Relaxed point defects in Hf9Si4Al (I4/mcm)

Each is one defect in a periodic cell, named by the atoms that it adds and removes. Nearby atoms may have rearranged, and its site needn't be the most stable one. Unless it was free, the lattice is the bulk crystal's, which may come from another functional.

One interstitial O atom (Al2Hf18OSi8), relaxed in r2SCAN with the lattice free:
29
Lattice="-6.8393 -0.0054 0 3.4224 3.4224 11.3696 13.6894 13.6895 22.7392" pbc="T T T"
Hf -4.499 1.08 1.846
Hf 1.102 2.323 4.472
Al 3.423 3.424 5.7
Hf -1.038 2.379 6.94
Si 3.423 3.424 8.379
Hf -1.128 4.553 9.467
Si 0.881 4.299 11.312
Hf 3.423 3.424 11.372
Si 4.316 5.953 11.35
Hf 2.259 5.677 13.195
Si 6.846 6.846 14.37
O 3.426 6.844 14.461
Hf 2.328 7.942 15.841
Hf 5.832 9.25 15.825
Al 10.268 10.269 17.069
Hf 4.468 7.886 18.31
Hf 7.887 9.227 18.348
Si 10.268 10.269 19.749
Hf 5.728 9.146 20.841
Hf 7.969 11.386 20.841
Hf 10.268 10.269 22.741
Si 5.958 11.156 22.72
Si 9.393 12.811 22.682
Hf 8.015 11.433 24.565
Hf 11.352 12.608 24.585
Si 13.69 13.691 25.74
Hf 11.287 14.705 27.195
Hf 9.232 14.728 29.717
Hf 14.825 15.979 32.206
